Relaxed structures: F-43m BeTe(100) on I-42d SiO2(110)

8 cells of BeTe(100) on 5 of SiO2(110), with [001] along [3-3-1]; the film is strained by +2.2% and −3.2% in the plane and +0.6% along its normal. The learned potential PET-MAD placed the film on the substrate, for up to three pairs of terminations. DFT then relaxed up to 6 Å on each side of the interface, with the rest of the substrate held and the rest of the film rigid, and the same atoms of each slab alone.

The interface (56 Be, 110 O, 55 Si and 56 Te atoms), relaxed in r2SCAN+rVV10:
277
Lattice="4.4754 10.0349 0 -10.3247 5.0174 0 0 0 51.2" pbc="T T F"
O 0.726 2.079 6.719
O -4.573 7.096 6.719
O 0.452 7.096 6.719
O -4.848 12.114 6.719
O 0.177 12.114 6.719
Si -3.119 2.477 7.574
Si -8.419 7.495 7.574
Si -3.394 7.495 7.574
Si 1.631 7.495 7.574
Si -3.669 12.512 7.574
O -7.555 3.944 7.853
O -2.53 3.944 7.853
O -7.83 8.961 7.853
O -2.805 8.961 7.853
O 2.22 8.961 7.853
O -2.291 1.488 8.541
O -7.591 6.505 8.541
O -2.566 6.505 8.541
O 2.459 6.505 8.541
O -2.841 11.522 8.541
Si -7.795 4.988 9.064
Si -2.771 4.988 9.064
Si -8.07 10.005 9.064
Si -3.045 10.005 9.064
Si 1.98 10.005 9.064
O -9.3 4.742 9.596
O -4.275 4.742 9.596
O 0.75 4.742 9.596
O -4.549 9.76 9.596
O 0.476 9.76 9.596
O -6.785 4.736 10.291
O -1.76 4.736 10.291
O -7.06 9.754 10.291
O -2.035 9.754 10.291
O 2.99 9.754 10.291
Si -10.313 5.017 10.817
Si -5.288 5.017 10.817
Si -0.263 5.017 10.817
Si -5.563 10.035 10.817
Si -0.538 10.035 10.817
O 0.188 1.528 11.305
O -5.112 6.546 11.305
O -0.087 6.546 11.305
O -5.386 11.563 11.305
O -0.362 11.563 11.305
O -4.975 4.034 12.056
O 0.05 4.034 12.056
O -5.25 9.051 12.056
O -0.225 9.051 12.056
O -5.524 14.069 12.056
Si -5.162 2.509 12.547
Si -0.137 2.509 12.547
Si -5.437 7.526 12.547
Si -0.412 7.526 12.547
Si -5.712 12.544 12.547
O -1.65 2.238 13.038
O -6.95 7.256 13.038
O -1.925 7.255 13.038
O 3.1 7.255 13.038
O -2.199 12.273 13.038
O -4.162 2.238 13.784
O 0.863 2.238 13.784
O -4.437 7.255 13.784
O 0.588 7.255 13.784
O -4.712 12.273 13.784
Si -2.65 2.509 14.275
Si -7.95 7.526 14.275
Si -2.925 7.526 14.275
Si 2.1 7.526 14.275
Si -3.199 12.544 14.275
O -7.487 4.034 14.766
O -2.462 4.034 14.766
O -7.762 9.051 14.766
O -2.737 9.051 14.766
O 2.288 9.051 14.766
O -2.325 1.525 15.511
O -7.625 6.543 15.511
O -2.6 6.543 15.511
O 2.425 6.542 15.511
O -2.874 11.56 15.511
Si -7.812 5.017 16.002
Si -2.787 5.017 16.002
Si 2.238 5.017 16.002
Si -3.062 10.035 16.002
Si 1.963 10.035 16.002
O -9.325 4.747 16.493
O -4.3 4.747 16.493
O 0.725 4.747 16.493
O -4.574 9.764 16.493
O 0.45 9.764 16.493
O -6.812 4.747 17.238
O -1.787 4.747 17.238
O -7.087 9.764 17.238
O -2.062 9.764 17.238
O 2.963 9.764 17.238
Si 0 0 17.729
Si -5.3 5.017 17.729
Si -0.275 5.017 17.729
Si -5.574 10.035 17.729
Si -0.55 10.035 17.729
O 0.188 1.525 18.22
O -5.112 6.543 18.22
O -0.087 6.542 18.22
O -5.387 11.56 18.22
O -0.362 11.56 18.22
O -4.975 4.034 18.966
O 0.05 4.034 18.966
O -5.25 9.051 18.966
O -0.225 9.051 18.966
O -5.524 14.069 18.966
Si -5.162 2.509 19.457
Si -0.137 2.509 19.457
Si -5.437 7.526 19.457
Si -0.412 7.526 19.457
Si -5.712 12.544 19.457
O 3.087 7.163 19.828
O -1.659 2.297 19.946
O -1.937 7.305 19.916
O -6.942 7.304 20.021
O -2.182 12.275 20.021
O 0.85 2.229 20.695
O -4.149 2.377 20.704
O -4.444 7.132 20.665
O 0.616 7.29 20.684
O -4.731 12.18 20.691
Si -2.962 7.54 21.135
Si 2.166 7.53 21.096
Si -2.63 2.558 21.207
Si -7.981 7.512 21.244
Si -3.236 12.455 21.242
O 2.595 9.054 21.454
O -3.029 9.08 21.589
O -7.7 3.953 21.755
O -7.848 9.012 21.822
O -2.29 4.01 21.861
O 2.524 6.573 22.345
O -2.42 1.467 22.352
O -2.481 6.611 22.36
O -7.727 6.47 22.453
O -2.851 11.478 22.481
Si 2.056 9.937 22.708
O 0.598 9.294 22.942
Si -7.931 4.962 22.984
Si -2.573 5.135 22.981
Si -2.998 9.932 22.967
Si -8.017 10.124 22.976
O -4.15 4.922 23.386
O 0.83 5.031 23.617
O -9.277 4.718 23.803
O -4.367 9.765 23.822
O -1.838 9.319 23.874
O -6.703 4.669 24.016
O 2.991 9.844 24.001
Si -0.301 8.954 24.248
O -6.935 9.861 24.152
O -1.638 5.102 24.301
Si -5.232 4.678 24.496
O -0.171 7.325 24.512
Si -0.167 5.719 24.695
Si -5.532 10.474 24.68
O -5.475 12.072 24.682
Si -0.147 0.274 24.775
O 0.168 1.818 25.049
O 0.163 9.931 25.402
O -4.856 4.278 25.913
Be -9.252 7.354 26.109
Be -5.705 12.431 26.118
Be -0.585 10.066 26.673
Te 0.76 4.584 26.932
Be -3.782 4.671 26.907
Te 3.62 9.291 27.015
Te -7.755 5.82 27.213
Te -3.992 6.954 27.343
Te -5.497 10.321 27.275
Te -1.92 11.91 27.287
Te -2.574 2.772 27.391
Te -0.414 7.963 27.694
Be -7.528 10.048 28.626
Be -9.502 5.026 28.655
Be -5.938 6.392 28.697
Be -4.556 2.477 28.776
Be -0.936 3.728 28.788
Be -3.558 11.204 28.815
Be -2.321 7.468 28.977
Be 1.106 8.688 29.219
Te -0.036 1.849 30.126
Te -5.274 4.426 30.147
Te -6.759 8.207 30.134
Te -4.443 13.131 30.109
Te 2.228 6.847 30.184
Te -1.559 5.559 30.263
Te -3.021 9.375 30.286
Te 0.679 10.72 30.308
Be -1.88 1.269 31.643
Be -7.087 3.746 31.599
Be -3.439 4.975 31.644
Be 0.3 6.229 31.646
Be -8.559 7.506 31.615
Be -4.901 8.783 31.645
Be -6.252 12.534 31.631
Be -1.172 10.02 31.695
Te -2.662 3.12 33.031
Te 1.038 4.374 33.031
Te -7.825 5.628 33.031
Te -4.125 6.883 33.031
Te -0.424 8.137 33.031
Te 3.276 9.392 33.031
Te -5.587 10.646 33.031
Te -1.887 11.9 33.031
Be -4.513 2.492 34.472
Be -0.813 3.746 34.472
Be -9.676 5 34.472
Be -5.976 6.255 34.472
Be -2.276 7.509 34.472
Be 1.424 8.764 34.472
Be -7.438 10.018 34.472
Be -3.738 11.272 34.472
Te -0.081 1.865 35.87
Te -5.243 4.374 35.87
Te -1.543 5.628 35.87
Te 2.157 6.883 35.87
Te -6.706 8.137 35.87
Te -3.006 9.392 35.87
Te 0.694 10.646 35.87
Te -4.468 13.155 35.87
Be -1.932 1.237 37.312
Be -7.095 3.746 37.312
Be -3.394 5 37.312
Be 0.305 6.255 37.312
Be -8.557 7.509 37.312
Be -4.857 8.764 37.312
Be -1.157 10.018 37.312
Be -6.319 12.527 37.312
Te -2.662 3.12 38.709
Te 1.038 4.374 38.709
Te -7.825 5.628 38.709
Te -4.125 6.883 38.709
Te -0.424 8.137 38.709
Te 3.276 9.392 38.709
Te -5.587 10.646 38.709
Te -1.887 11.9 38.709
Be -4.513 2.492 40.151
Be -0.813 3.746 40.151
Be -9.676 5 40.151
Be -5.976 6.255 40.151
Be -2.276 7.509 40.151
Be 1.424 8.764 40.151
Be -7.438 10.018 40.151
Be -3.738 11.272 40.151
Te -1.543 5.642 41.515
Te -6.705 8.151 41.515
Te 0.695 10.66 41.515
Te -4.468 13.168 41.515
Te -0.06 1.836 41.577
Te -5.222 4.345 41.577
Te 2.178 6.854 41.577
Te -2.984 9.362 41.577
Be -2.012 1.262 43.067
Be -7.174 3.771 43.067
Be -3.338 5.08 43.068
Be 0.226 6.28 43.067
Be -8.5 7.588 43.068
Be -4.936 8.789 43.067
Be -1.1 10.097 43.068
Be -6.262 12.606 43.068
Be -4.685 2.938 43.738
Be -9.848 5.447 43.738
Be -2.448 7.955 43.738
Be -7.61 10.464 43.738
Te -2.559 3.216 44.479
Te 0.872 4.37 44.484
Te -7.722 5.724 44.479
Te -4.29 6.878 44.484
Te -0.321 8.233 44.479
Te 3.11 9.387 44.484
Te -5.484 10.742 44.479
Te -2.053 11.896 44.484

The strained slab of F-43m BeTe(100) alone (56 Be and 56 Te atoms), relaxed in r2SCAN+rVV10:
112
Lattice="4.4754 10.0349 0 -10.3247 5.0174 0 0 0 30.24" pbc="T T F"
Te -2.582 3.032 6.508
Te 1.032 4.48 6.514
Te -7.746 5.54 6.51
Te -4.13 6.992 6.515
Te -0.333 7.961 6.524
Te 3.242 9.601 6.515
Be -1.145 10.029 6.488
Te -5.497 10.469 6.524
Te -1.919 12.11 6.515
Be -6.307 12.538 6.475
Be -2.997 5.146 7.198
Be -8.163 7.653 7.203
Be -4.46 2.521 8.009
Be -0.759 3.696 7.986
Be -9.624 5.027 8.009
Be -5.921 6.205 7.985
Be -2.288 7.575 8
Be 1.453 8.792 8.019
Be -7.452 10.083 7.999
Be -3.709 11.302 8.018
Te -1.555 5.63 9.437
Te 2.179 6.913 9.45
Te -6.717 8.139 9.437
Te -2.984 9.423 9.449
Te 0.702 10.659 9.442
Te -4.46 13.167 9.442
Te -0.066 1.864 9.467
Te -5.229 4.374 9.467
Be -1.935 1.241 10.884
Be -7.097 3.75 10.884
Be -3.399 5.004 10.897
Be 0.353 6.282 10.887
Be -8.561 7.513 10.897
Be -4.809 8.79 10.887
Be -1.138 10.036 10.882
Be -6.3 12.545 10.882
Te -2.659 3.128 12.275
Te 1.041 4.382 12.275
Te -7.822 5.636 12.275
Te -4.122 6.891 12.275
Te -0.422 8.145 12.275
Te 3.278 9.399 12.275
Te -5.584 10.654 12.275
Te -1.884 11.908 12.275
Be -4.511 2.5 13.717
Be -0.81 3.754 13.717
Be -9.673 5.008 13.717
Be -5.973 6.263 13.717
Be -2.273 7.517 13.717
Be 1.427 8.771 13.717
Be -7.435 10.026 13.717
Be -3.735 11.28 13.717
Te -0.078 1.873 15.114
Te -5.24 4.382 15.114
Te -1.54 5.636 15.114
Te 2.16 6.891 15.114
Te -6.703 8.145 15.114
Te -3.003 9.399 15.114
Te 0.697 10.654 15.114
Te -4.465 13.162 15.114
Be -1.929 1.245 16.556
Be -7.092 3.754 16.556
Be -3.392 5.008 16.556
Be 0.308 6.263 16.556
Be -8.554 7.517 16.556
Be -4.854 8.771 16.556
Be -1.154 10.026 16.556
Be -6.316 12.534 16.556
Te -2.659 3.128 17.953
Te 1.041 4.382 17.953
Te -7.822 5.636 17.953
Te -4.122 6.891 17.953
Te -0.422 8.145 17.953
Te 3.278 9.399 17.953
Te -5.584 10.654 17.953
Te -1.884 11.908 17.953
Be -4.511 2.5 19.395
Be -0.81 3.754 19.395
Be -9.673 5.008 19.395
Be -5.973 6.263 19.395
Be -2.273 7.517 19.395
Be 1.427 8.771 19.395
Be -7.435 10.026 19.395
Be -3.735 11.28 19.395
Te -0.057 1.844 20.821
Te -5.219 4.353 20.821
Te -1.54 5.65 20.759
Te 2.181 6.862 20.821
Te -6.702 8.159 20.759
Te -2.982 9.37 20.821
Te 0.698 10.668 20.759
Te -4.465 13.176 20.759
Be -2.009 1.27 22.311
Be -7.171 3.779 22.311
Be -3.335 5.088 22.312
Be 0.229 6.288 22.311
Be -8.497 7.596 22.312
Be -4.933 8.797 22.311
Be -1.097 10.105 22.312
Be -6.26 12.614 22.312
Be -4.683 2.946 22.983
Be -9.845 5.455 22.983
Be -2.445 7.963 22.983
Be -7.607 10.472 22.983
Te -2.556 3.224 23.723
Te 0.875 4.378 23.728
Te -7.719 5.732 23.723
Te -4.287 6.886 23.728
Te -0.319 8.241 23.723
Te 3.113 9.395 23.728
Te -5.481 10.75 23.723
Te -2.05 11.904 23.728

The interface (56 Be, 110 O, 55 Si and 56 Te atoms), relaxed in r2SCAN+rVV10:
277
Lattice="4.4754 10.0349 0 -10.3247 5.0174 0 0 0 53.76" pbc="T T F"
O 0.726 2.079 7.258
O -4.573 7.096 7.258
O 0.452 7.096 7.258
O -4.848 12.114 7.258
O 0.177 12.114 7.258
Si -3.119 2.477 8.113
Si -8.419 7.495 8.113
Si -3.394 7.495 8.113
Si 1.631 7.495 8.113
Si -3.669 12.512 8.113
O -7.555 3.944 8.392
O -2.53 3.944 8.392
O -7.83 8.961 8.392
O -2.805 8.961 8.392
O 2.22 8.961 8.392
O -2.291 1.488 9.079
O -7.591 6.505 9.079
O -2.566 6.505 9.079
O 2.459 6.505 9.079
O -2.841 11.522 9.079
Si -7.795 4.988 9.602
Si -2.771 4.988 9.602
Si -8.07 10.005 9.602
Si -3.045 10.005 9.602
Si 1.98 10.005 9.602
O -9.3 4.742 10.134
O -4.275 4.742 10.134
O 0.75 4.742 10.134
O -4.549 9.76 10.134
O 0.476 9.76 10.134
O -6.785 4.736 10.83
O -1.76 4.736 10.83
O -7.06 9.754 10.83
O -2.035 9.754 10.83
O 2.99 9.754 10.83
Si -10.313 5.017 11.356
Si -5.288 5.017 11.356
Si -0.263 5.017 11.356
Si -5.563 10.035 11.356
Si -0.538 10.035 11.356
O 0.188 1.528 11.844
O -5.112 6.546 11.844
O -0.087 6.546 11.844
O -5.386 11.563 11.844
O -0.362 11.563 11.844
O -4.975 4.034 12.595
O 0.05 4.034 12.595
O -5.25 9.051 12.595
O -0.225 9.051 12.595
O -5.524 14.069 12.595
Si -5.162 2.509 13.086
Si -0.137 2.509 13.086
Si -5.437 7.526 13.086
Si -0.412 7.526 13.086
Si -5.712 12.544 13.086
O -1.65 2.238 13.577
O -6.95 7.256 13.577
O -1.925 7.255 13.577
O 3.1 7.255 13.577
O -2.199 12.273 13.577
O -4.162 2.238 14.322
O 0.863 2.238 14.322
O -4.437 7.255 14.322
O 0.588 7.255 14.322
O -4.712 12.273 14.322
Si -2.65 2.509 14.813
Si -7.95 7.526 14.813
Si -2.925 7.526 14.813
Si 2.1 7.526 14.813
Si -3.199 12.544 14.813
O -7.487 4.034 15.304
O -2.462 4.034 15.304
O -7.762 9.051 15.304
O -2.737 9.051 15.304
O 2.288 9.051 15.304
O -2.325 1.525 16.05
O -7.625 6.543 16.05
O -2.6 6.543 16.05
O 2.425 6.542 16.05
O -2.874 11.56 16.05
Si -7.812 5.017 16.541
Si -2.787 5.017 16.541
Si 2.238 5.017 16.541
Si -3.062 10.035 16.541
Si 1.963 10.035 16.541
O -9.325 4.747 17.031
O -4.3 4.747 17.031
O 0.725 4.747 17.031
O -4.574 9.764 17.031
O 0.45 9.764 17.031
O -6.812 4.747 17.777
O -1.787 4.747 17.777
O -7.087 9.764 17.777
O -2.062 9.764 17.777
O 2.963 9.764 17.777
Si 0 0 18.268
Si -5.3 5.017 18.268
Si -0.275 5.017 18.268
Si -5.574 10.035 18.268
Si -0.55 10.035 18.268
O 0.188 1.525 18.759
O -5.112 6.543 18.759
O -0.087 6.542 18.759
O -5.387 11.56 18.759
O -0.362 11.56 18.759
O -4.975 4.034 19.504
O 0.05 4.034 19.504
O -5.25 9.051 19.504
O -0.225 9.051 19.504
O -5.524 14.069 19.504
Si -5.162 2.509 19.995
Si -0.137 2.509 19.995
Si -5.437 7.526 19.995
Si -0.412 7.526 19.995
Si -5.712 12.544 19.995
O -7.005 7.351 20.298
O -1.968 7.346 20.396
O -2.213 12.246 20.389
O -1.623 2.354 20.65
O 3.129 7.347 20.655
O 0.88 2.047 21.184
O -4.183 2.226 21.243
O -4.457 7.112 21.224
O 0.566 7.281 21.233
O -4.665 12.293 21.194
Si -7.942 7.497 21.588
Si -2.942 7.499 21.672
Si -3.155 12.55 21.664
Si -2.715 2.501 21.843
Si 2.039 7.533 21.848
O -8.122 9.035 22.032
O -7.295 4.038 22.099
O -3.074 9.022 22.182
O -2.713 3.995 22.482
O 2.083 8.981 22.561
O -7.168 6.641 22.732
O -2.249 6.551 22.803
O -2.734 11.554 22.849
O 2.151 6.449 23.03
O -2.465 1.469 23.057
Si -7.353 5.124 23.277
Si -7.873 9.93 23.336
Si -2.851 10.053 23.398
Si -2.442 5.146 23.573
O -8.899 5.199 23.745
O -6.334 9.731 23.731
Si 2.089 10.054 23.763
O -1.421 9.638 24.003
O -5.311 12.301 24.178
O -6.218 4.744 24.394
O -1.154 4.647 24.467
O -3.706 5.527 24.531
Si -5.377 10.806 24.519
O 1.468 4.45 24.553
O -3.963 9.957 24.572
O 3.438 9.981 24.643
O 0.104 2.255 24.894
Si -9.943 5.66 24.861
O 0.934 9.832 24.895
Si 0.1 3.853 25.125
Si -4.942 4.958 25.405
Si -0.611 9.776 25.365
Te -3.422 2.988 26.307
Te -0.889 7.464 26.42
O -1.174 10.854 26.389
O -5.445 5.836 26.647
Te -8.716 4.542 26.711
Te -6.84 10.83 26.706
O 0.114 4.053 26.82
Be -0.593 11.709 27.477
Be -1.302 3.691 27.577
Be 1.547 4.403 27.625
Be -6.584 5.648 27.63
Be -2.651 7.283 28.028
Be -5.136 10.802 28.233
Be 0.331 8.055 28.348
Be -5.74 14.674 28.419
Te -7.57 7.607 29.049
Te -0.986 1.544 29.189
Te -6.075 3.71 29.171
Te -3.849 8.996 29.183
Te -2.341 5.238 29.25
Te 1.304 6.244 29.431
Te -0.05 10.149 29.351
Te -5.335 12.691 29.635
Be -4.287 4.473 30.61
Be -9.343 7.028 30.624
Be -5.772 8.242 30.6
Be -1.992 9.575 30.727
Be -0.58 5.778 30.838
Be 1.757 10.842 30.762
Be -3.335 13.337 30.805
Be 3.103 6.965 30.906
Te -4.976 6.385 32.045
Te -3.502 2.669 32.117
Te 0.201 3.855 32.125
Te -8.655 5.183 32.127
Te -1.288 7.687 32.15
Te -6.415 10.081 32.147
Te 2.425 8.93 32.157
Te -2.711 11.412 32.153
Be -1.653 3.262 33.566
Be -6.815 5.771 33.566
Be -3.115 7.025 33.566
Be 0.585 8.279 33.566
Be -8.277 9.534 33.566
Be -4.577 10.788 33.566
Be -0.877 12.042 33.566
Be -6.04 14.551 33.566
Te -0.92 1.381 34.964
Te -6.082 3.89 34.964
Te -2.382 5.144 34.964
Te 1.318 6.399 34.964
Te -7.545 7.653 34.964
Te -3.845 8.907 34.964
Te -0.145 10.162 34.964
Te -5.307 12.67 34.964
Be -4.234 4.516 36.405
Be -0.534 5.771 36.405
Be -9.396 7.025 36.405
Be -5.696 8.279 36.405
Be -1.996 9.534 36.405
Be 1.704 10.788 36.405
Be -7.158 12.042 36.405
Be -3.458 13.297 36.405
Te -3.501 2.635 37.803
Te 0.199 3.89 37.803
Te -8.664 5.144 37.803
Te -4.964 6.399 37.803
Te -1.264 7.653 37.803
Te 2.436 8.907 37.803
Te -6.426 10.162 37.803
Te -2.726 11.416 37.803
Be -1.653 3.262 39.244
Be -6.815 5.771 39.244
Be -3.115 7.025 39.244
Be 0.585 8.279 39.244
Be -8.277 9.534 39.244
Be -4.577 10.788 39.244
Be -0.877 12.042 39.244
Be -6.04 14.551 39.244
Te -0.92 1.381 40.642
Te -6.082 3.89 40.642
Te -2.382 5.144 40.642
Te 1.318 6.399 40.642
Te -7.545 7.653 40.642
Te -3.845 8.907 40.642
Te -0.145 10.162 40.642
Te -5.307 12.67 40.642
Be -4.265 4.516 42.076
Be -0.503 5.774 42.078
Be -9.427 7.025 42.076
Be -5.665 8.283 42.078
Be -2.028 9.533 42.076
Be 1.735 10.791 42.078
Be -7.19 12.042 42.076
Be -3.427 13.3 42.078
Te -3.502 2.636 43.461
Te 0.198 3.889 43.515
Te -8.665 5.145 43.461
Te -4.964 6.398 43.515
Te -1.265 7.654 43.461
Te 2.436 8.907 43.515
Te -6.427 10.163 43.461
Te -2.726 11.416 43.515
Be -1.855 3.784 44.762
Be -7.018 6.293 44.762
Be -2.911 6.496 44.764
Be 0.382 8.802 44.762
Be -8.074 9.005 44.764
Be -4.78 11.311 44.762
Be -0.674 11.513 44.764
Be -5.836 14.022 44.764
Te -2.386 5.138 46.515
Te -7.548 7.646 46.515
Te -0.148 10.155 46.515
Te -5.31 12.664 46.515

The strained slab of F-43m BeTe(100) alone (56 Be and 56 Te atoms), relaxed in r2SCAN+rVV10:
112
Lattice="4.4754 10.0349 0 -10.3247 5.0174 0 0 0 33.6" pbc="T T F"
Te -3.503 2.633 6.668
Te -8.665 5.141 6.668
Te -1.265 7.65 6.669
Te -6.428 10.159 6.669
Be -2.139 3.097 8.429
Be -7.301 5.605 8.429
Be -2.631 7.188 8.428
Be 0.098 8.114 8.429
Be -7.794 9.696 8.429
Be -5.064 10.623 8.429
Be -0.393 12.205 8.428
Be -5.555 14.714 8.428
Te -0.922 1.379 9.663
Te -6.085 3.888 9.663
Te -2.385 5.142 9.714
Te 1.315 6.397 9.663
Te -7.547 7.651 9.714
Te -3.847 8.905 9.663
Te -0.147 10.16 9.714
Te -5.31 12.669 9.714
Be -4.253 4.535 11.149
Be -0.518 5.751 11.15
Be -9.415 7.044 11.149
Be -5.68 8.259 11.15
Be -2.015 9.552 11.149
Be 1.72 10.768 11.149
Be -7.177 12.061 11.149
Be -3.442 13.277 11.149
Te -3.504 2.634 12.526
Te 0.196 3.889 12.543
Te -8.667 5.143 12.526
Te -4.967 6.397 12.543
Te -1.267 7.652 12.526
Te 2.433 8.906 12.543
Te -6.429 10.161 12.526
Te -2.729 11.415 12.543
Be -1.655 3.262 13.97
Be -6.817 5.771 13.97
Be -3.117 7.025 13.97
Be 0.583 8.28 13.97
Be -8.28 9.534 13.97
Be -4.58 10.788 13.97
Be -0.88 12.043 13.97
Be -6.042 14.552 13.97
Te -0.923 1.382 15.368
Te -6.085 3.89 15.368
Te -2.385 5.145 15.368
Te 1.315 6.399 15.368
Te -7.547 7.653 15.368
Te -3.847 8.908 15.368
Te -0.147 10.162 15.368
Te -5.31 12.671 15.368
Be -4.236 4.517 16.809
Be -0.536 5.771 16.809
Be -9.398 7.025 16.809
Be -5.698 8.28 16.809
Be -1.998 9.534 16.809
Be 1.702 10.788 16.809
Be -7.161 12.043 16.809
Be -3.461 13.297 16.809
Te -3.504 2.636 18.207
Te 0.196 3.89 18.207
Te -8.666 5.145 18.207
Te -4.966 6.399 18.207
Te -1.266 7.653 18.207
Te 2.434 8.908 18.207
Te -6.428 10.162 18.207
Te -2.728 11.416 18.207
Be -1.655 3.262 19.648
Be -6.817 5.771 19.648
Be -3.117 7.025 19.648
Be 0.583 8.28 19.648
Be -8.28 9.534 19.648
Be -4.58 10.788 19.648
Be -0.88 12.043 19.648
Be -6.042 14.552 19.648
Te -0.923 1.382 21.046
Te -6.085 3.89 21.046
Te -2.385 5.145 21.046
Te 1.315 6.399 21.046
Te -7.547 7.653 21.046
Te -3.847 8.908 21.046
Te -0.147 10.162 21.046
Te -5.31 12.671 21.046
Be 0.895 2.008 22.481
Be -4.268 4.516 22.481
Be -0.505 5.774 22.482
Be 3.132 7.025 22.481
Be -5.667 8.283 22.482
Be -2.03 9.534 22.481
Be 1.733 10.792 22.482
Be -3.43 13.3 22.482
Te -3.505 2.637 23.865
Te 0.196 3.89 23.919
Te -8.667 5.146 23.865
Te -4.966 6.399 23.919
Te -1.267 7.654 23.865
Te 2.434 8.907 23.919
Te -6.43 10.163 23.865
Te -2.729 11.416 23.919
Be -1.858 3.785 25.166
Be -7.02 6.294 25.166
Be -2.914 6.496 25.168
Be 0.38 8.802 25.166
Be -8.076 9.005 25.168
Be -4.782 11.311 25.166
Be -0.676 11.514 25.168
Be -5.839 14.023 25.168
Te -2.388 5.138 26.919
Te -7.55 7.647 26.919
Te -0.15 10.156 26.919
Te -5.313 12.664 26.919
